Relaxed structures: I41/amd Sn(100) on Fd-3m NdMg2(100)

2 cells of Sn(100) on 1 of NdMg2(100), with [001] along [011]; the film is strained by +4.8% and −4.0% in the plane and −0.2% along its normal. The learned potential PET-MAD placed the film on the substrate, for up to three pairs of terminations. DFT then relaxed up to 6 Å on each side of the interface, with the rest of the substrate held and the rest of the film rigid, and the same atoms of each slab alone.

The interface (Mg12Nd6Sn16), relaxed in r2SCAN+rVV10:
34
Lattice="6.1185 0 0 0 6.1185 0 0 0 35.84" pbc="T T F"
Mg 1.532 3.057 6.635
Mg 4.578 3.06 6.634
Nd 3.049 6.113 7.673
Mg 6.113 1.512 8.716
Mg 6.116 4.606 8.716
Nd 3.053 3.063 9.688
Mg 1.532 0.002 10.889
Mg 4.586 6.116 10.894
Nd 0 3.059 11.996
Mg 3.059 1.53 13.078
Mg 3.059 4.589 13.078
Nd 6.114 6.113 14.086
Mg 1.554 3.069 15.26
Mg 4.57 3.076 15.263
Nd 3.065 0.005 16.397
Mg 0 1.504 17.283
Mg 0.018 4.547 17.422
Nd 3.009 3.017 18.78
Sn 4.538 0.004 19.337
Sn 1.551 0.075 19.36
Sn 6.037 2.764 20.111
Sn 2.185 4.198 21.652
Sn 4.381 6.109 22.231
Sn 5.766 2.724 23.235
Sn 2.701 2.014 23.532
Sn 0.763 5.755 23.675
Sn 2.602 2.37 26.466
Sn 5.661 2.37 26.466
Sn 2.355 5.426 26.468
Sn 5.414 5.426 26.468
Sn 0.908 2.381 29.238
Sn 3.967 2.381 29.238
Sn 0.983 5.441 29.242
Sn 4.042 5.441 29.242

The strained slab of I41/amd Sn(100) alone (Sn16), relaxed in r2SCAN+rVV10:
16
Lattice="6.1185 0 0 0 6.1185 0 0 0 21.6" pbc="T T F"
Sn 2.527 2.458 6.528
Sn 5.587 2.455 6.529
Sn 2.505 5.519 6.531
Sn 5.564 5.519 6.531
Sn 0.946 2.441 9.289
Sn 4.007 2.442 9.288
Sn 1.036 5.501 9.292
Sn 4.095 5.502 9.29
Sn 2.662 2.442 12.296
Sn 5.721 2.442 12.296
Sn 2.415 5.498 12.299
Sn 5.474 5.498 12.299
Sn 0.968 2.453 15.069
Sn 4.027 2.453 15.069
Sn 1.043 5.513 15.072
Sn 4.102 5.513 15.072

The interface (Mg12Nd6Sn16), relaxed in r2SCAN+rVV10:
34
Lattice="6.1185 0 0 0 6.1185 0 0 0 35.84" pbc="T T F"
Nd 0.006 6.113 6.796
Mg 1.542 3.056 7.566
Mg 4.567 3.055 7.568
Nd 3.058 6.112 8.639
Mg 0.001 1.525 9.78
Mg 0.004 4.592 9.783
Nd 3.056 3.062 10.867
Mg 1.53 0 11.965
Mg 4.589 0 11.965
Nd 0 3.059 13.046
Mg 3.08 1.517 14.164
Mg 3.077 4.615 14.164
Nd 6.116 0.008 15.207
Mg 1.475 3.074 16.163
Mg 4.59 3.076 16.331
Nd 3.152 0.013 17.663
Mg 0.122 1.496 18.409
Mg 0.177 4.653 18.466
Sn 2.706 3.065 18.789
Sn 4.948 3.056 20.579
Sn 4.75 6.092 20.642
Sn 1.749 0.244 20.686
Sn 1.599 1.834 23.238
Sn 1.691 4.823 23.323
Sn 4.637 2.019 23.366
Sn 4.746 5.067 23.447
Sn 4.72 0.327 26.283
Sn 1.664 0.574 26.281
Sn 4.72 3.386 26.283
Sn 1.664 3.633 26.281
Sn 1.674 1.939 29.053
Sn 4.734 2.014 29.057
Sn 1.674 4.998 29.053
Sn 4.734 5.073 29.057

The interface (Mg12Nd6Sn16), relaxed in r2SCAN+rVV10:
34
Lattice="6.1185 0 0 0 6.1185 0 0 0 38.4" pbc="T T F"
Mg 1.835 3.052 7.49
Nd 3.087 6.111 8.5
Mg 0.002 1.533 9.428
Mg 0.003 4.58 9.428
Nd 3.023 3.06 10.511
Mg 1.531 0 11.637
Mg 4.593 6.117 11.636
Nd 6.115 3.058 12.754
Mg 3.059 1.53 13.82
Mg 3.059 4.589 13.82
Nd 6.11 6.117 14.936
Mg 1.557 3.059 16.038
Mg 4.596 3.059 16.033
Nd 3.087 0.001 16.919
Mg 0.01 1.499 18.166
Mg 0.017 4.618 18.16
Nd 3.147 3.058 19.434
Mg 1.941 6.117 19.991
Sn 5.786 4.535 21.226
Sn 5.722 1.521 21.253
Sn 2.731 1.552 22.319
Sn 2.834 4.59 22.308
Sn 6.084 1.516 24.311
Sn 6.094 4.563 24.284
Sn 3.051 1.523 25.245
Sn 3.031 4.584 25.244
Sn 1.657 1.524 27.992
Sn 4.716 1.524 27.992
Sn 1.409 4.58 27.994
Sn 4.469 4.58 27.994
Sn 3.022 1.535 30.764
Sn 6.081 1.535 30.764
Sn 0.038 4.595 30.768
Sn 3.097 4.595 30.768
